Relaxed structures: Im-3m Li(110) on Cmcm Zr3AlN(010)

18 cells of Li(110) on 5 of Zr3AlN(010), with [1-1-1] along [001]; the film is strained by −0.5% and −1.2% in the plane and +0.5% along its normal. The learned potential PET-MAD placed the film on the substrate, for up to three pairs of terminations. DFT then relaxed up to 6 Å on each side of the interface, with the rest of the substrate held and the rest of the film rigid, and the same atoms of each slab alone.

The interface (Al20Li90N20Zr60), relaxed in r2SCAN+rVV10:
190
Lattice="0 8.9826 0 -16.8058 0 0 0 0 34.56" pbc="T T F"
Zr -15.126 5.086 6.61
Zr -11.765 5.086 6.61
Zr -8.404 5.086 6.61
Zr -5.043 5.086 6.61
Zr -1.681 5.086 6.61
Zr -15.123 8.388 6.612
Zr -11.762 8.388 6.612
Zr -8.401 8.388 6.612
Zr -5.04 8.388 6.612
Zr -1.679 8.388 6.612
Zr -13.444 2.245 7.456
Zr -10.083 2.245 7.456
Zr -6.722 2.245 7.456
Zr -3.361 2.245 7.456
Zr 0 2.245 7.456
N -13.446 4.558 7.946
N -10.085 4.558 7.946
N -6.723 4.558 7.946
N -3.362 4.558 7.946
N -0.001 4.558 7.946
N -13.443 8.918 7.945
N -10.082 8.918 7.945
N -6.721 8.918 7.945
N -3.36 8.918 7.945
N 0.001 8.918 7.945
Zr -16.803 6.738 8.66
Zr -13.442 6.738 8.66
Zr -10.081 6.738 8.66
Zr -6.72 6.738 8.66
Zr -3.358 6.738 8.66
Zr -15.123 0.404 9.422
Zr -11.761 0.404 9.422
Zr -8.4 0.404 9.422
Zr -5.039 0.404 9.422
Zr -1.678 0.404 9.422
Zr -15.125 4.088 9.42
Zr -11.764 4.088 9.42
Zr -8.402 4.088 9.42
Zr -5.041 4.088 9.42
Zr -1.68 4.088 9.42
Al -13.443 2.247 10.872
Al -10.082 2.247 10.872
Al -6.721 2.247 10.872
Al -3.36 2.247 10.872
Al 0.002 2.247 10.872
Al -15.123 6.736 10.913
Al -11.762 6.736 10.913
Al -8.401 6.736 10.913
Al -5.039 6.736 10.913
Al -1.678 6.736 10.913
Zr -6.712 4.846 12.265
Zr -0.004 4.846 12.268
Zr -13.436 4.866 12.293
Zr -10.091 4.864 12.287
Zr -3.36 4.854 12.264
Zr -13.435 8.607 12.29
Zr -10.091 8.609 12.287
Zr -6.713 8.626 12.265
Zr -3.359 8.616 12.265
Zr -0.004 8.624 12.268
Zr -15.121 2.244 13.207
Zr -11.762 2.246 13.224
Zr -8.405 2.244 13.204
Zr -5.038 2.243 13.206
Zr -1.68 2.241 13.202
N -15.133 0.008 13.748
N -8.391 0.011 13.743
N -5.037 0.005 13.747
N -1.68 0.006 13.748
N -15.135 4.477 13.748
N -8.391 4.479 13.74
N -5.037 4.481 13.744
N -1.682 4.478 13.743
N -11.762 0 13.771
N -11.763 4.492 13.771
Zr -15.189 6.733 14.179
Zr -8.337 6.735 14.163
Zr -5.034 6.734 14.213
Zr -1.685 6.732 14.206
Zr -11.76 6.737 14.342
Zr -13.459 0.402 15.19
Zr -10.062 0.393 15.191
Zr -6.719 0.408 15.186
Zr -3.356 0.394 15.175
Zr -0.004 0.405 15.192
Zr -13.462 4.097 15.197
Zr -10.062 4.097 15.187
Zr -6.718 4.081 15.184
Zr -3.357 4.088 15.173
Zr -0.007 4.071 15.188
Al -5.025 2.239 16.627
Al -9.705 6.736 16.583
Al -3.354 6.739 16.62
Al -0.109 6.734 16.6
Al -13.796 6.776 16.586
Al -6.636 6.753 16.596
Al -15.084 2.241 16.71
Al -11.751 2.248 16.706
Al -8.454 2.245 16.701
Al -1.698 2.231 16.664
Li -11.771 5.268 17.448
Li -11.729 8.179 17.464
Li -1.754 4.819 17.797
Li -15.398 4.901 17.805
Li -4.987 4.851 17.798
Li -8.069 4.889 17.85
Li -8.062 8.628 17.931
Li -4.963 8.662 17.895
Li -1.771 8.652 17.908
Li -15.505 8.589 17.975
Li -13.346 0.847 18.49
Li -10.17 3.628 18.547
Li -10.184 0.934 18.571
Li -13.341 3.532 18.577
Li -16.755 2.424 18.707
Li -6.74 2.409 18.658
Li -3.41 2.374 18.723
Li -13.417 6.647 19.238
Li -10.055 6.718 19.232
Li -0.263 6.476 19.719
Li -6.502 6.722 19.741
Li -3.369 6.49 19.978
Li -0.594 0.357 20.699
Li -1.577 3.482 20.74
Li -3.409 0.485 20.822
Li -6.188 0.612 20.765
Li -14.733 1.701 20.825
Li -8.762 2.106 20.82
Li -11.742 2.641 20.798
Li -5.316 3.771 20.776
Li -11.819 8.716 20.808
Li -14.95 4.585 20.882
Li -8.553 4.901 20.907
Li -11.695 5.441 20.946
Li -8.867 8.231 21.035
Li -14.823 7.824 21.05
Li -16.015 0.309 23.269
Li -7.612 0.309 23.269
Li -10.413 1.307 23.269
Li -2.01 1.307 23.269
Li -13.214 2.305 23.269
Li -4.811 2.305 23.269
Li -16.015 3.303 23.269
Li -7.612 3.303 23.269
Li -10.413 4.301 23.269
Li -2.01 4.301 23.269
Li -13.214 5.299 23.269
Li -4.811 5.299 23.269
Li -16.015 6.297 23.269
Li -7.612 6.297 23.269
Li -10.413 7.295 23.269
Li -2.01 7.295 23.269
Li -13.214 8.293 23.269
Li -4.811 8.293 23.269
Li -11.806 0.303 25.694
Li -3.403 0.303 25.694
Li -14.607 1.301 25.694
Li -6.204 1.301 25.694
Li -9.005 2.299 25.694
Li -0.603 2.299 25.694
Li -11.806 3.297 25.694
Li -3.403 3.297 25.694
Li -14.607 4.296 25.694
Li -6.204 4.296 25.694
Li -9.005 5.294 25.694
Li -0.603 5.294 25.694
Li -11.806 6.292 25.694
Li -3.403 6.292 25.694
Li -14.607 7.29 25.694
Li -6.204 7.29 25.694
Li -9.005 8.288 25.694
Li -0.603 8.288 25.694
Li -16.014 0.309 28.066
Li -7.611 0.309 28.066
Li -10.412 1.307 28.066
Li -2.009 1.307 28.066
Li -13.213 2.305 28.066
Li -4.81 2.305 28.066
Li -16.014 3.304 28.066
Li -7.611 3.304 28.066
Li -10.412 4.302 28.066
Li -2.009 4.302 28.066
Li -13.213 5.3 28.066
Li -4.81 5.3 28.066
Li -16.014 6.298 28.066
Li -7.611 6.298 28.066
Li -10.412 7.296 28.066
Li -2.009 7.296 28.066
Li -13.213 8.294 28.066
Li -4.81 8.294 28.066

The strained slab of Im-3m Li(110) alone (Li90), relaxed in r2SCAN+rVV10:
90
Lattice="0 8.9826 0 -16.8058 0 0 0 0 23.04" pbc="T T F"
Li -15.978 0.269 6.726
Li -7.575 0.269 6.726
Li -10.376 1.268 6.726
Li -1.974 1.268 6.726
Li -13.177 2.266 6.726
Li -4.774 2.266 6.726
Li -15.978 3.264 6.726
Li -7.575 3.264 6.726
Li -10.376 4.262 6.726
Li -1.974 4.262 6.726
Li -13.177 5.26 6.726
Li -4.774 5.26 6.726
Li -15.978 6.258 6.726
Li -7.575 6.258 6.726
Li -10.376 7.256 6.726
Li -1.974 7.256 6.726
Li -13.177 8.254 6.726
Li -4.774 8.254 6.726
Li -11.772 0.265 9.096
Li -3.369 0.265 9.096
Li -14.573 1.264 9.096
Li -6.17 1.264 9.096
Li -8.971 2.261 9.096
Li -0.568 2.261 9.096
Li -11.772 3.26 9.096
Li -3.369 3.26 9.096
Li -14.573 4.258 9.096
Li -6.17 4.258 9.096
Li -8.971 5.256 9.096
Li -0.568 5.256 9.096
Li -11.772 6.254 9.096
Li -3.369 6.254 9.096
Li -14.573 7.252 9.096
Li -6.17 7.252 9.096
Li -8.971 8.25 9.096
Li -0.568 8.25 9.096
Li -15.978 0.268 11.517
Li -7.575 0.268 11.517
Li -10.376 1.266 11.517
Li -1.974 1.266 11.517
Li -13.177 2.264 11.517
Li -4.775 2.264 11.517
Li -15.978 3.262 11.517
Li -7.575 3.262 11.517
Li -10.376 4.26 11.517
Li -1.974 4.26 11.517
Li -13.177 5.258 11.517
Li -4.775 5.258 11.517
Li -15.978 6.256 11.517
Li -7.575 6.256 11.517
Li -10.376 7.254 11.517
Li -1.974 7.254 11.517
Li -13.177 8.252 11.517
Li -4.775 8.252 11.517
Li -11.77 0.262 13.942
Li -3.367 0.262 13.942
Li -14.571 1.26 13.942
Li -6.168 1.26 13.942
Li -8.969 2.258 13.942
Li -0.566 2.258 13.942
Li -11.77 3.256 13.942
Li -3.367 3.256 13.942
Li -14.571 4.254 13.942
Li -6.168 4.254 13.942
Li -8.969 5.252 13.942
Li -0.566 5.252 13.942
Li -11.77 6.25 13.942
Li -3.367 6.25 13.942
Li -14.571 7.248 13.942
Li -6.168 7.248 13.942
Li -8.969 8.247 13.942
Li -0.566 8.247 13.942
Li -15.978 0.268 16.314
Li -7.575 0.268 16.314
Li -10.376 1.266 16.314
Li -1.973 1.266 16.314
Li -13.177 2.264 16.314
Li -4.774 2.264 16.314
Li -15.978 3.262 16.314
Li -7.575 3.262 16.314
Li -10.376 4.26 16.314
Li -1.973 4.26 16.314
Li -13.177 5.258 16.314
Li -4.774 5.258 16.314
Li -15.978 6.256 16.314
Li -7.575 6.256 16.314
Li -10.376 7.255 16.314
Li -1.973 7.255 16.314
Li -13.177 8.253 16.314
Li -4.774 8.253 16.314

The interface (Al20Li90N20Zr60), relaxed in r2SCAN+rVV10:
190
Lattice="0 8.9826 0 -16.8058 0 0 0 0 35.84" pbc="T T F"
Al -15.125 6.735 6.654
Al -11.764 6.735 6.654
Al -8.403 6.735 6.654
Al -5.042 6.735 6.654
Al -1.68 6.735 6.654
Zr -13.448 4.944 8.22
Zr -10.087 4.944 8.22
Zr -6.725 4.944 8.22
Zr -3.364 4.944 8.22
Zr -0.003 4.944 8.22
Zr -13.446 8.534 8.216
Zr -10.085 8.534 8.216
Zr -6.724 8.534 8.216
Zr -3.363 8.534 8.216
Zr -0.001 8.534 8.216
Zr -15.128 2.246 9.195
Zr -11.767 2.246 9.195
Zr -8.406 2.246 9.195
Zr -5.045 2.246 9.195
Zr -1.683 2.246 9.195
N -15.129 4.509 9.647
N -11.767 4.509 9.647
N -8.406 4.509 9.647
N -5.045 4.509 9.647
N -1.684 4.509 9.647
N -15.129 8.962 9.646
N -11.767 8.962 9.646
N -8.406 8.962 9.646
N -5.045 8.962 9.646
N -1.684 8.962 9.646
Zr -15.124 6.735 10.214
Zr -11.763 6.735 10.214
Zr -8.402 6.735 10.214
Zr -5.04 6.735 10.214
Zr -1.679 6.735 10.214
Zr -13.445 0.385 11.108
Zr -10.084 0.385 11.108
Zr -6.723 0.385 11.108
Zr -3.361 0.385 11.108
Zr 0 0.385 11.108
Zr -13.445 4.105 11.109
Zr -10.084 4.105 11.109
Zr -6.722 4.105 11.109
Zr -3.361 4.105 11.109
Zr 0 4.105 11.109
Al -13.445 6.737 12.499
Al -10.084 6.737 12.499
Al -6.722 6.737 12.499
Al -3.361 6.737 12.499
Al 0 6.737 12.499
Al -15.125 2.246 12.567
Al -11.764 2.246 12.567
Al -8.403 2.246 12.567
Al -5.042 2.246 12.567
Al -1.681 2.246 12.567
Zr -15.139 4.889 13.933
Zr -11.757 4.874 13.915
Zr -8.389 4.885 13.931
Zr -15.138 8.587 13.935
Zr -11.757 8.601 13.912
Zr -8.389 8.588 13.93
Zr -5.039 4.887 13.96
Zr -1.683 4.89 13.977
Zr -5.037 8.591 13.962
Zr -1.682 8.589 13.979
Zr -6.729 2.248 14.843
Zr -16.788 2.249 14.891
Zr -13.439 2.247 14.894
Zr -10.089 2.246 14.868
Zr -3.365 2.248 14.872
N -6.718 0.021 15.421
N -0.008 0.004 15.438
N -13.43 4.505 15.383
N -10.076 4.489 15.388
N -6.722 4.476 15.421
N -0.012 4.499 15.438
N -13.434 8.972 15.381
N -10.072 8.979 15.39
N -3.369 0.026 15.457
N -3.373 4.474 15.454
Zr -13.409 6.738 15.82
Zr -10.063 6.733 15.837
Zr -6.719 6.74 15.923
Zr -3.373 6.741 15.909
Zr -0.01 6.743 15.977
Zr -15.095 0.384 16.803
Zr -11.746 0.383 16.793
Zr -8.406 0.456 16.797
Zr -8.411 4.042 16.802
Zr -5.074 4.012 16.849
Zr -15.098 4.12 16.795
Zr -11.748 4.105 16.805
Zr -5.07 0.485 16.854
Zr -1.683 0.501 16.871
Zr -1.691 3.997 16.865
Al -13.429 2.239 18.201
Al -10.151 2.243 18.335
Al -16.54 2.269 18.384
Al -3.474 2.262 18.524
Li -4.932 6.744 18.474
Li -1.953 6.724 18.457
Li -8.375 6.801 18.521
Al -6.994 2.246 18.665
Li -11.414 6.636 18.743
Li -14.432 6.834 18.782
Li -0.136 8.405 19.387
Li -6.475 4.813 19.539
Li -0.267 4.928 19.477
Li -6.444 8.662 19.553
Li -3.317 8.794 19.622
Li -9.287 4.411 19.683
Li -3.38 4.711 19.655
Li -9.11 0.32 19.814
Li -12.018 0.492 19.786
Li -14.613 3.991 19.813
Li -11.91 3.642 19.921
Li -14.816 0.95 20.039
Li -1.484 2.173 20.205
Li -5.081 2.091 20.816
Li -7.788 3.006 21.747
Li -2.107 7.062 21.794
Li -10.554 7.338 21.84
Li -7.798 6.245 21.875
Li -16.089 6.335 21.902
Li -13.281 5.399 21.993
Li -4.944 7.74 21.959
Li -10.569 1.479 22.096
Li -16.168 3.235 22.065
Li -5.019 4.866 22.132
Li -13.548 8.264 22.068
Li -7.601 0.181 22.217
Li -16.596 0.37 22.172
Li -2.743 1.171 22.242
Li -13.371 2.327 22.157
Li -2.127 4.157 22.173
Li -10.518 4.389 22.297
Li -12.008 0.21 24.51
Li -3.605 0.21 24.51
Li -14.808 1.208 24.51
Li -6.406 1.208 24.51
Li -9.207 2.206 24.51
Li -0.804 2.206 24.51
Li -12.008 3.204 24.51
Li -3.605 3.204 24.51
Li -14.808 4.202 24.51
Li -6.406 4.202 24.51
Li -9.207 5.2 24.51
Li -0.804 5.2 24.51
Li -12.008 6.198 24.51
Li -3.605 6.198 24.51
Li -14.808 7.196 24.51
Li -6.406 7.196 24.51
Li -9.207 8.194 24.51
Li -0.804 8.194 24.51
Li -16.202 0.204 26.935
Li -7.799 0.204 26.935
Li -10.6 1.202 26.935
Li -2.197 1.202 26.935
Li -13.401 2.2 26.935
Li -4.998 2.2 26.935
Li -16.202 3.198 26.935
Li -7.799 3.198 26.935
Li -10.6 4.197 26.935
Li -2.197 4.197 26.935
Li -13.401 5.194 26.935
Li -4.998 5.194 26.935
Li -16.202 6.193 26.935
Li -7.799 6.193 26.935
Li -10.6 7.191 26.935
Li -2.197 7.191 26.935
Li -13.401 8.189 26.935
Li -4.998 8.189 26.935
Li -12.007 0.21 29.307
Li -3.604 0.21 29.307
Li -14.808 1.208 29.307
Li -6.405 1.208 29.307
Li -9.206 2.206 29.307
Li -0.803 2.206 29.307
Li -12.007 3.204 29.307
Li -3.604 3.204 29.307
Li -14.808 4.202 29.307
Li -6.405 4.202 29.307
Li -9.206 5.2 29.307
Li -0.803 5.2 29.307
Li -12.007 6.199 29.307
Li -3.604 6.199 29.307
Li -14.808 7.197 29.307
Li -6.405 7.197 29.307
Li -9.206 8.195 29.307
Li -0.803 8.195 29.307

The interface (Al20Li90N20Zr60), relaxed in r2SCAN+rVV10:
190
Lattice="0 8.9826 0 -16.8058 0 0 0 0 35.84" pbc="T T F"
Al -15.126 6.731 6.887
Al -11.764 6.731 6.887
Al -8.403 6.731 6.887
Al -5.042 6.731 6.887
Al -1.681 6.731 6.887
Al -13.447 2.246 7.058
Al -10.086 2.246 7.058
Al -6.725 2.246 7.058
Al -3.364 2.246 7.058
Al -0.003 2.246 7.058
Zr -13.447 4.887 8.334
Zr -10.086 4.887 8.334
Zr -6.724 4.887 8.334
Zr -3.363 4.887 8.334
Zr -0.002 4.887 8.334
Zr -13.445 8.582 8.331
Zr -10.084 8.582 8.331
Zr -6.723 8.582 8.331
Zr -3.362 8.582 8.331
Zr -0.001 8.582 8.331
Zr -15.126 2.244 9.321
Zr -11.765 2.244 9.321
Zr -8.404 2.244 9.321
Zr -5.043 2.244 9.321
Zr -1.682 2.244 9.321
N -15.128 4.5 9.792
N -11.767 4.5 9.792
N -8.406 4.5 9.792
N -5.045 4.5 9.792
N -1.684 4.5 9.792
N -15.126 8.968 9.787
N -11.765 8.968 9.787
N -8.404 8.968 9.787
N -5.043 8.968 9.787
N -1.682 8.968 9.787
Zr -15.124 6.735 10.324
Zr -11.763 6.735 10.324
Zr -8.402 6.735 10.324
Zr -5.041 6.735 10.324
Zr -1.68 6.735 10.324
Zr -13.444 0.373 11.257
Zr -10.083 0.373 11.257
Zr -6.722 0.373 11.257
Zr -3.361 0.373 11.257
Zr 0.001 0.373 11.257
Zr -13.445 4.118 11.26
Zr -10.084 4.118 11.26
Zr -6.723 4.118 11.26
Zr -3.362 4.118 11.26
Zr -0.001 4.118 11.26
Al -15.129 2.245 12.642
Al -11.763 2.246 12.642
Al -8.404 2.247 12.639
Al -5.045 2.245 12.64
Al -1.677 2.246 12.641
Al -16.804 6.737 12.658
Al -13.445 6.737 12.654
Al -10.085 6.738 12.658
Al -6.722 6.736 12.655
Al -3.361 6.736 12.651
Zr -15.12 4.894 14.106
Zr -11.766 4.894 14.107
Zr -8.402 4.888 14.109
Zr -5.037 4.9 14.107
Zr -1.685 4.892 14.113
Zr -15.12 8.588 14.11
Zr -11.772 8.587 14.101
Zr -8.403 8.592 14.092
Zr -5.042 8.581 14.105
Zr -1.686 8.583 14.095
Zr -16.803 2.242 14.907
Zr -13.445 2.25 14.9
Zr -3.361 2.247 14.896
Zr -10.084 2.254 14.904
Zr -6.726 2.255 14.902
N -13.451 0.046 15.579
N -10.091 0.039 15.554
N -6.727 0.041 15.563
N -3.371 0.029 15.557
N -0.005 0.033 15.568
N -16.803 4.45 15.572
N -13.443 4.463 15.568
N -10.071 4.455 15.582
N -6.72 4.465 15.569
N -3.354 4.46 15.577
Zr -13.436 6.744 16.147
Zr -10.085 6.74 16.078
Zr -6.728 6.742 16.108
Zr -0.003 6.734 16.077
Zr -3.363 6.74 16.162
Zr -11.769 0.549 16.926
Zr -8.4 0.519 16.912
Zr -1.71 0.523 16.911
Zr -5.052 0.558 16.921
Zr -5.026 3.941 16.917
Zr -1.676 3.934 16.939
Zr -15.119 3.973 16.934
Zr -11.765 3.972 16.934
Zr -15.13 0.522 16.951
Zr -8.396 3.984 16.961
Li -15.288 6.68 18.74
Li -8.605 6.984 18.819
Li -1.203 7.212 18.906
Li -11.38 7.251 18.863
Li -5.981 6.008 19.055
Li -3.432 2.167 19.282
Li -3.808 8.052 19.295
Li -0.358 1.57 19.435
Li -9.422 1.732 19.444
Li -6.57 2.755 19.371
Li -3.273 5.171 19.394
Li -13.118 5.27 19.419
Li -12.064 2.287 19.561
Li -14.61 2.676 19.622
Li -0.28 4.501 19.605
Li -10.063 4.631 19.569
Li -13.645 8.746 19.57
Li -6.606 8.907 19.596
Li -10.655 0.009 21.403
Li -16.109 8.311 21.417
Li -7.745 4.978 21.508
Li -2.144 0.207 21.608
Li -2.052 3.255 21.745
Li -4.913 4.082 21.663
Li -4.944 1.074 21.762
Li -7.776 1.971 21.915
Li -13.251 4.085 21.924
Li -15.917 5.335 21.861
Li -10.595 6.12 21.901
Li -2.058 6.238 21.853
Li -13.334 7.08 21.904
Li -4.97 7.062 21.861
Li -7.879 7.938 21.867
Li -13.339 1.137 22.012
Li -16.1 2.302 22.024
Li -10.535 3.082 21.969
Li -14.718 0.123 24.263
Li -6.316 0.123 24.263
Li -9.116 1.121 24.263
Li -0.714 1.121 24.263
Li -11.917 2.119 24.263
Li -3.514 2.119 24.263
Li -14.718 3.117 24.263
Li -6.316 3.117 24.263
Li -9.116 4.115 24.263
Li -0.714 4.115 24.263
Li -11.917 5.114 24.263
Li -3.514 5.114 24.263
Li -14.718 6.112 24.263
Li -6.316 6.112 24.263
Li -9.116 7.11 24.263
Li -0.714 7.11 24.263
Li -11.917 8.108 24.263
Li -3.514 8.108 24.263
Li -10.51 0.118 26.688
Li -2.107 0.118 26.688
Li -13.311 1.116 26.688
Li -4.908 1.116 26.688
Li -16.112 2.114 26.688
Li -7.709 2.114 26.688
Li -10.51 3.112 26.688
Li -2.107 3.112 26.688
Li -13.311 4.11 26.688
Li -4.908 4.11 26.688
Li -16.112 5.108 26.688
Li -7.709 5.108 26.688
Li -10.51 6.106 26.688
Li -2.107 6.106 26.688
Li -13.311 7.104 26.688
Li -4.908 7.104 26.688
Li -16.112 8.102 26.688
Li -7.709 8.102 26.688
Li -14.717 0.124 29.06
Li -6.315 0.124 29.06
Li -9.116 1.122 29.06
Li -0.713 1.122 29.06
Li -11.917 2.12 29.06
Li -3.514 2.12 29.06
Li -14.717 3.118 29.06
Li -6.315 3.118 29.06
Li -9.116 4.116 29.06
Li -0.713 4.116 29.06
Li -11.917 5.114 29.06
Li -3.514 5.114 29.06
Li -14.717 6.112 29.06
Li -6.315 6.112 29.06
Li -9.116 7.11 29.06
Li -0.713 7.11 29.06
Li -11.917 8.108 29.06
Li -3.514 8.108 29.06
